Relaxed structures: amorphous Hf56Al20Zr17Nb7 oxide

A learned potential made each cell by melting and quenching, and DFT then relaxed it at 0 K.

A cell of the glass, with its volume free (Al7Hf19Nb3O68Zr6), relaxed in r2SCAN+rVV10:
103
Lattice="10.7091 0 0 0 10.7091 0 0 0 10.7091" pbc="T T T"
O 3.263 5.179 0.053
O 7.723 0.738 0.24
O 9.81 2.023 0.203
O 6.591 3.036 0.226
Al 7.712 5.14 0.242
O 10.081 8.455 0.346
O 4.43 1.292 0.377
O 2.001 2.72 0.413
Nb 0.661 7.089 0.513
O 5.091 7.836 0.481
Hf 9.495 10.462 0.642
Hf 2.463 0.757 0.759
Al 8.179 2.447 0.756
Hf 0.249 3.552 1.046
O 8.935 4.229 1.244
Hf 4.79 5.374 1.28
O 2.973 9.505 1.266
Al 5.638 2.042 1.47
O 0.958 5.445 1.615
Hf 6.329 9.137 1.613
O 6.842 5.463 1.861
O 4.74 3.519 2.108
O 8.298 9.377 2.199
O 6.088 0.361 2.291
O 9.604 0.695 2.493
O 7.506 2.52 2.538
O 0.838 7.848 2.472
O 1.769 0.731 2.663
O 3.86 6.279 2.849
O 0.042 3.1 2.961
O 6.186 7.841 3.073
Hf 7.97 4.541 3.179
Hf 2.161 9.496 3.251
Hf 1.857 6.122 3.378
Zr 7.806 0.52 3.532
O 9.207 6.275 3.552
O 4.196 9.567 3.599
Zr 9.497 8.32 3.678
Zr 0.23 1.383 3.94
O 4.146 1.696 3.946
O 2.538 4.23 3.93
Nb 4.266 3.494 4.184
O 0.282 9.796 4.192
O 5.987 4.537 4.286
Hf 4.685 7.716 4.323
O 2.528 7.772 4.366
O 8.11 9.436 4.717
O 9.083 1.522 4.942
O 6.461 1.1 5.049
O 0.915 5.639 5.089
Hf 4.635 0.112 5.18
O 8.29 4.526 5.234
O 2.481 10.478 5.275
O 1.36 2.222 5.482
O 10.163 7.83 5.543
O 5.546 9.044 5.744
Hf 9.7 5.876 5.84
O 7.431 6.966 5.761
O 4.675 6.32 5.904
O 3.862 3.575 5.989
Hf 1.785 4.094 6.123
Nb 6.52 5.356 6.09
Al 7.275 8.893 6.248
Zr 1.042 8.984 6.376
Hf 7.84 1.765 6.524
Al 2.169 1.081 6.622
O 6.747 3.501 6.881
O 2.664 8.099 6.921
O 3.955 0.87 6.955
O 10.652 4.388 7.014
O 7.591 10.55 7.036
O 0.839 0.135 7.337
Al 3.587 6.713 7.347
O 2.613 5.24 7.721
O 9.145 6.205 7.739
O 9.274 1.959 7.914
O 6.203 5.677 7.921
O 1.964 2.342 8.025
O 0.204 8.304 8.028
O 7.45 8.377 8.052
O 6.433 1.613 8.556
Al 9.875 4.789 8.663
O 4.372 7.403 8.748
Hf 4.42 1.126 8.92
Zr 0.134 1.379 8.897
Hf 6.342 3.747 8.905
O 4.356 3.189 9.043
Zr 9.332 7.938 9.038
Hf 7.303 10.492 9.08
O 5.291 9.957 9.232
O 9.344 10.225 9.254
Hf 2.519 3.994 9.386
O 8.299 4.201 9.41
O 0.399 3.761 9.54
Hf 6.288 7.307 9.465
O 2.859 10.666 9.514
O 10.522 6.125 9.881
Hf 3.621 8.849 10.053
O 2.06 7.628 10.244
O 5.957 5.37 10.268
O 8.073 6.688 10.256
O 7.283 8.972 10.516
O 0.675 0.212 10.704

A cell of the glass, with its volume free (Al6Hf19Nb2O64Zr6), relaxed in r2SCAN+rVV10:
97
Lattice="10.6272 0 0 0 10.6272 0 0 0 10.6272" pbc="T T T"
Hf 8.71 0.732 0.014
O 8.788 2.789 0.121
O 3.739 5.532 0.089
O 1.67 7.915 0.108
O 7.22 9.068 0.104
O 2.187 2.939 0.421
O 4.032 8.615 0.52
Hf 5.588 9.942 0.629
O 1.745 10.576 0.584
O 5.037 3.005 0.701
Hf 0.093 3.206 0.911
O 9.539 7.138 0.922
O 7.009 5.519 0.974
Al 2.772 4.484 1.154
O 1.136 5.151 1.214
O 7.139 0.68 1.364
O 10.18 1.215 1.577
O 4.057 0.597 1.694
Zr 2.461 9.082 1.754
O 9.488 4.089 2.353
O 5.979 9.066 2.433
Al 10.002 7.725 2.529
O 3.715 4.105 2.57
Hf 4.989 2.36 2.663
Hf 7.707 4.981 2.803
O 9.239 9.274 2.758
O 0.975 2.911 2.875
O 1.116 7.876 2.862
O 6.453 3.581 3.147
Hf 7.564 10.278 3.106
O 3.556 8.171 3.221
Nb 0.078 1.325 3.391
O 1.619 0.232 3.57
O 9.522 6.37 3.565
O 6.088 1.03 3.874
O 8.806 1.172 3.943
O 6.989 6.578 3.855
Al 2.346 7.042 3.933
O 1.785 5.322 3.973
Hf 5.451 7.88 4.016
Zr 10.587 4.523 4.112
Al 3.336 4.365 4.29
O 3.602 2.452 4.357
O 4.159 6.07 4.398
O 6.845 9.276 4.724
Al 2.815 0.909 4.767
O 8.511 4.381 4.84
O 10.594 2.558 5.042
O 3.971 10.269 5.192
Hf 8.474 6.525 5.477
Hf 8.468 2.426 5.617
Hf 5.855 0.212 5.708
O 2.216 7.403 5.692
O 10.386 5.882 6.045
O 4.86 7.97 5.998
O 3.21 4.65 6.132
Al 3.78 6.508 6.121
O 9.28 8.262 6.228
O 1.93 0.731 6.262
O 9.158 0.707 6.549
O 6.706 1.997 6.476
O 6.972 6.258 6.648
Zr 0.505 7.622 6.91
O 6.759 9.688 7.158
O 4.66 0.82 7.304
O 9.429 3.091 7.279
Hf 3.275 9.988 7.29
Hf 0.32 1.426 7.381
O 0.232 9.857 7.542
O 1.59 3.083 7.708
Hf 6.065 7.71 7.724
O 4.187 6.265 7.833
Hf 8.692 9.699 7.789
Nb 2.841 4.327 7.972
O 2.214 8.417 8.157
Hf 5.934 1.881 8.447
O 7.902 7.963 8.53
O 4.57 8.88 8.592
O 2.426 0.379 8.838
O 4.233 3.327 8.802
O 1.918 5.797 8.82
O 10.564 7.607 8.794
O 7.661 0.917 8.955
O 6.787 3.714 8.972
Hf 8.851 3.803 9.024
O 10.519 1.283 9.333
O 8.863 5.727 9.44
Hf 3.482 7.351 9.522
Zr 0.87 9.586 9.508
O 5.863 6.73 9.633
O 0.088 4.147 9.761
O 9.502 9.684 9.831
O 5.032 0.753 9.885
Zr 0.242 6.163 10.196
Zr 5.585 4.666 10.354
Hf 7.776 7.204 10.383
Hf 3.177 1.3 10.542

A cell of the glass, with its volume free (Al8Hf19Nb2O65Zr5), relaxed in r2SCAN+rVV10:
99
Lattice="10.5165 0 0 0 10.5165 0 0 0 10.5165" pbc="T T T"
Zr 9.721 5.107 0.159
Hf 2.964 5.422 0.193
Hf 6.244 3.629 0.287
O 6.73 1.695 0.351
Al 5.082 0.906 0.589
O 5.912 7.544 0.557
O 9.289 0.76 0.803
Al 7.598 8.105 0.785
Zr 1.149 8.078 0.95
O 1.137 5.987 1.028
O 1.659 1.224 1.143
O 8.059 4.023 1.132
O 0.025 3.44 1.232
O 4.541 9.95 1.447
O 3.589 7.055 1.526
O 7.267 9.726 1.691
O 2.868 4.222 1.953
O 5.609 4.405 2.116
O 9.82 8.548 2.12
O 9.759 5.442 2.349
Hf 5.554 6.484 2.288
O 7.513 6.954 2.276
O 5.13 1.584 2.421
O 1.912 9.001 2.52
Hf 9.028 10.5 2.631
Hf 2.062 0.458 2.845
Nb 8.833 3.508 2.842
Hf 1.205 4.862 2.958
O 8.158 1.826 3.121
Hf 4.242 3.185 3.114
Hf 5.778 10.177 3.247
Hf 9.174 7.043 3.323
O 5.364 8.211 3.358
O 0.235 0.506 3.585
O 1.427 6.795 3.635
Zr 3.292 7.961 3.613
O 0.028 3.35 3.792
O 2.66 2.089 3.876
O 4.251 6.025 3.953
O 3.708 10.02 3.964
O 7.988 4.589 4.092
O 7.782 9.809 4.197
O 2.23 4.405 4.722
O 10.069 6.013 4.918
O 7.899 7.166 4.933
O 4.868 3.526 5.019
O 5.559 0.659 5.202
O 10.155 8.709 5.234
Zr 1.167 2.497 5.336
Al 3.82 4.959 5.291
Al 0.867 7.214 5.351
O 2.432 8.247 5.516
Al 8.353 8.781 5.478
O 1.856 0.468 5.791
Nb 8.403 5.382 5.956
Hf 3.777 10.222 6.045
Al 0.323 10.186 6.129
O 9.987 1.268 6.203
O 4.891 8.5 6.224
Hf 5.809 2.238 6.49
O 7.484 3.611 6.502
O 10.032 3.935 6.454
O 4.095 5.671 6.835
O 6.756 6.159 6.811
O 1.486 6.412 6.84
O 1.954 3.19 7.072
Al 6.284 7.882 7.09
O 7.831 8.749 7.142
O 4.145 1.258 7.257
O 9.256 6.311 7.345
Hf 3.248 7.433 7.383
Hf 8.964 2.444 7.51
O 0.329 9.275 7.645
O 7.167 1.399 7.819
O 4.9 3.463 7.895
Hf 0.771 4.806 7.85
O 3.048 9.381 7.955
Hf 5.649 5.278 8.284
O 5.274 7.433 8.487
Hf 3.194 2.425 8.648
Hf 9.458 7.901 8.736
O 9.415 1.096 8.926
O 1.658 1.095 9.046
Al 1.552 9.796 8.959
O 9.998 3.58 9.094
O 7.186 4.388 9.22
O 0.22 6.215 9.24
O 2.154 4.118 9.382
O 2.929 6.946 9.361
Hf 7.644 0.4 9.663
O 7.99 8.974 9.724
O 5.524 10.295 9.665
O 0.168 8.966 9.989
O 4.873 5.091 10.182
Zr 4.431 8.654 10.22
O 4.308 2.352 10.379
Hf 0.206 1.856 10.453
O 8.714 6.863 10.494
O 2.491 9.26 10.45

A cell of the glass, with its volume free (Al6Hf19Nb2O64Zr6), relaxed in r2SCAN+rVV10:
97
Lattice="10.6973 0 0 0 10.6973 0 0 0 10.6973" pbc="T T T"
O 5.095 5.996 0.045
Hf 2.032 1.363 0.18
O 0.449 2.661 0.153
O 3.655 3.332 0.349
Hf 2.228 8.898 0.292
O 2.165 6.916 0.379
Zr 5.323 10.038 0.397
O 10.227 5.195 1.007
O 10.469 7.935 0.974
O 7.752 6.007 1.074
O 8.417 3.016 1.154
O 1.996 4.72 1.438
O 1.454 10.611 1.441
O 9.037 10.151 1.537
Al 0.592 3.612 1.602
O 3.751 9.315 1.622
O 6.324 8.41 1.651
Zr 5.868 6.49 1.876
O 6.246 0.292 1.97
Zr 0.918 6.448 2.04
Al 3.499 3.765 2.135
O 2.05 2.475 2.326
Hf 8.599 4.712 2.43
Hf 10.662 9.669 2.493
O 4.229 5.437 2.681
O 1.626 8.273 2.694
O 4.732 2.769 2.848
Hf 7.627 9.652 2.781
O 10.227 3.541 3.028
Al 3.116 9.094 3.251
Hf 6.112 1.603 3.537
O 9.883 6.059 3.451
O 7.165 5.809 3.581
O 10.654 0.621 3.711
O 7.643 3.187 3.686
O 9.378 8.657 3.727
O 1.694 5.635 3.776
O 7.926 0.576 3.942
Hf 1.834 1.5 4.134
O 4.255 8.005 4.094
O 2.449 10.346 4.19
Hf 9.333 2.001 4.358
O 6.98 8.386 4.42
O 5.191 10.675 4.452
Hf 8.56 7.082 4.693
Hf 3.426 6.093 4.8
Al 5.464 9.001 4.989
O 0.524 2.77 5.097
Hf 0.325 4.811 5.086
Zr 6.665 4.183 5.382
O 5.047 5.236 5.443
O 3.135 1.959 5.519
O 5.912 2.308 5.506
O 8.778 4.981 5.487
O 2.167 4.977 6.069
O 0.046 6.803 6.145
Hf 4.517 0.856 6.285
O 8.906 1.935 6.25
O 2.952 7.376 6.275
O 8.386 7.341 6.739
O 5.381 9.469 6.694
O 10.642 4.369 7.172
O 8.381 9.886 7.183
O 6.968 4.639 7.344
O 3.095 10.399 7.31
O 0.125 10.548 7.298
Al 9.226 0.692 7.406
Hf 8.874 5.421 7.555
Hf 1.578 6.15 7.62
Zr 10.217 8.478 7.582
O 5.583 7.315 7.77
Zr 3.773 8.431 7.808
Al 1.64 0.194 8.105
O 5.02 1.658 8.063
Hf 7.206 8.541 8.143
O 1.457 8.236 8.187
O 3.391 6.426 8.645
O 1.735 1.875 8.711
O 10.32 6.471 8.714
Hf 0.245 3.225 8.815
O 4.318 4.112 8.817
Hf 5.73 5.59 8.76
O 9.322 1.62 8.951
O 7.62 6.499 9.102
O 1.535 4.704 9.2
O 9.071 4.148 9.274
O 9.087 8.543 9.263
Nb 4.992 2.484 9.673
O 6.465 9.433 9.664
O 3.835 8.945 9.822
O 1.527 10.38 9.78
O 6.53 3.802 9.851
Nb 8.053 2.631 10.129
O 6.598 1.389 10.237
Hf 3.105 5.258 10.319
Hf 9.24 6.808 10.435
O 4.019 0.937 10.589

A cell of the glass, with its volume free (Al7Hf19Nb3O68Zr6), relaxed in r2SCAN+rVV10:
103
Lattice="10.7701 0 0 0 10.7701 0 0 0 10.7701" pbc="T T T"
O 5.965 2.94 0.071
O 10.214 5.405 0.245
O 8.99 0.011 0.53
Zr 7.484 5.683 0.657
Hf 4.268 2.156 0.77
O 5.481 6.072 0.815
O 5.815 0.579 0.85
O 1.197 7.61 0.919
Hf 2.352 9.326 0.883
Hf 7.564 1.708 1.12
O 8.694 7.223 1.192
O 1.321 0.372 1.262
O 8.31 3.889 1.251
O 1.546 5.006 1.336
Hf 10.567 3.657 1.449
Hf 8.048 9.157 1.534
O 6.307 8.434 2.121
O 4.152 3.737 2.22
Zr 10.531 6.946 2.18
O 9.299 2.178 2.345
Al 2.903 4.943 2.447
O 3.554 1.364 2.562
O 3.264 9.421 2.646
O 7.737 0.041 2.702
O 6.591 2.519 2.721
O 7.098 5.679 2.812
O 9.787 8.758 2.775
Al 1.565 1.029 2.949
O 0.947 2.703 2.908
O 3.525 6.494 3.035
O 10.057 4.938 3.063
Zr 5.53 6.949 3.142
Zr 7.943 3.954 3.461
Al 3.901 10.7 3.599
O 0.254 0.044 3.746
Hf 9.156 0.795 3.81
Hf 4.917 2.633 3.832
O 0.954 7.411 3.99
O 2.267 4.557 4.083
O 5.259 0.66 4.431
O 2.51 0.557 4.567
Hf 0.426 3.915 4.608
O 6.184 3.99 4.715
O 8.495 2.328 4.845
O 6.194 7.946 4.821
Hf 10.694 8.998 4.782
O 8.997 7.639 4.967
Hf 2.515 6.351 5.143
O 4.648 6.13 5.278
O 9.029 10.205 5.302
O 9.003 4.593 5.355
O 0.722 2.328 5.681
O 4.251 2.655 5.781
O 0.685 5.517 5.841
Hf 7.64 8.938 5.879
O 3.066 7.983 6.221
Hf 9.686 6.292 6.304
Nb 1.841 0.925 6.407
Al 8.17 3.202 6.37
Hf 5.027 4.489 6.441
O 5.795 9.709 6.383
Zr 5.249 0.851 6.618
Hf 4.96 7.803 6.606
O 0.794 10.211 6.566
O 10.72 8.026 6.723
O 2.995 4.943 6.81
O 6.893 2.009 6.947
O 3.425 0.22 7.118
O 7.003 4.43 7.183
O 7.501 7.43 7.264
O 9.317 3.006 7.679
O 5.283 6.148 7.913
O 7.901 9.916 7.877
O 1.857 2.045 8.134
O 9.206 5.78 8.139
O 4.711 3.545 8.342
Al 7.357 5.819 8.264
Nb 0.401 8.814 8.494
Zr 2.684 3.978 8.575
O 5.385 8.577 8.642
O 5.525 0.892 8.77
Al 7.278 8.451 8.835
O 10.497 0.418 8.86
Hf 6.529 2.852 8.859
O 0.888 4.732 9.043
O 1.04 7.287 9.137
Hf 9.777 4.068 9.207
Nb 8.804 0.026 9.384
O 9.523 8.752 9.362
O 7.659 4.495 9.598
O 7.037 6.886 9.7
O 1.611 9.833 9.661
O 8.017 1.737 9.793
O 3.083 5.731 9.881
Hf 4.745 6.845 9.907
Hf 1.448 1.169 10.032
Hf 5.157 10.204 10.077
O 7.159 9.464 10.323
Al 1.272 5.973 10.445
O 10.703 2.606 10.502
O 2.726 2.808 10.453
O 3.436 0.376 10.666
O 3.99 8.517 10.759

A cell of the glass, with its volume free (Al6Hf19Nb2O64Zr6), relaxed in r2SCAN+rVV10:
97
Lattice="10.6146 0 0 0 10.6146 0 0 0 10.6146" pbc="T T T"
O 3.339 0.009 0.005
Hf 2.159 1.959 0.033
O 6.236 1.028 0.137
O 9.046 6.101 0.338
Hf 8.298 4.236 0.465
Hf 10.341 10.275 0.619
O 4.615 3.471 0.846
Hf 0.341 7.142 0.928
Al 5.579 5.258 1
O 8.91 2.139 1.1
Zr 7.972 7.83 1.07
O 6.193 6.93 1.181
O 1.231 8.952 1.219
Hf 2.644 4.921 1.262
Al 5.263 1.89 1.377
O 1.409 3.326 1.382
O 0.966 0.891 1.681
O 4.937 9.435 1.665
O 8.949 9.736 1.941
O 3.655 1.411 1.961
O 6.889 4.356 1.95
Hf 2.908 10.019 1.983
O 9.444 4.273 2.282
O 4.312 5.694 2.374
O 1.186 5.886 2.374
Hf 10.444 2.528 2.529
O 9.627 7.329 2.543
O 6.04 1.766 2.929
Zr 5.187 7.681 2.969
O 3.127 8.249 3.03
O 7.19 8.183 3.027
O 3.108 3.67 3.552
Zr 7.364 3.363 3.745
O 8.898 1.915 3.844
Zr 10.198 5.635 3.782
Hf 8.889 8.896 3.854
O 2.979 0.064 3.962
Al 4.41 4.887 3.972
Hf 4.246 1.834 4.051
O 0.469 3.563 4.128
O 5.494 3.605 4.443
O 5.594 6.233 4.471
O 8.406 4.986 4.659
Al 3.033 9.026 4.651
O 9.934 10.418 4.738
O 4.771 8.682 4.879
O 7.414 9.964 4.894
O 9.517 7.374 5.107
Hf 1.966 4.016 5.379
O 3.507 5.436 5.442
O 0.791 5.738 5.439
Nb 8.53 0.795 5.513
O 5.098 0.627 5.673
O 7.328 2.349 5.662
O 1.807 8.447 5.678
O 3.391 2.552 5.809
Nb 5.094 6.195 6.419
Hf 8.282 6.17 6.395
Zr 5.858 9.447 6.44
O 6.729 7.538 6.552
Hf 0.679 7.329 6.789
O 6.6 5.021 6.864
O 9.264 1.771 7.063
O 1.214 3.096 7.051
O 2.367 0.471 7.343
Hf 4.225 1.503 7.28
O 4.26 7.606 7.331
O 7.575 10.234 7.329
Hf 7.718 3.261 7.479
O 9.079 4.692 7.455
O 10.383 9.917 7.571
O 9.381 7.397 7.676
Zr 0.453 1.218 7.871
O 4.21 5.15 7.917
O 1.485 5.693 7.935
O 5.743 2.723 7.97
O 4.793 10.23 8.216
Al 1.244 4.054 8.547
O 1.699 8.1 8.454
Hf 8.825 9.17 8.512
Hf 2.681 9.751 8.837
Hf 3.138 6.61 8.985
O 3.633 2.042 9.18
O 0.519 2.648 9.429
O 8.121 2.875 9.44
Hf 4.717 3.843 9.377
O 1.132 0.277 9.672
O 9.036 0.254 9.752
O 2.536 4.02 9.835
O 3.939 8.325 9.813
O 7.146 8.857 10.017
O 6.514 4.681 10.121
Hf 5.334 9.676 10.32
Al 7.952 1.431 10.4
O 9.779 8.453 10.365
O 4.21 5.69 10.483
O 1.789 6.3 10.573
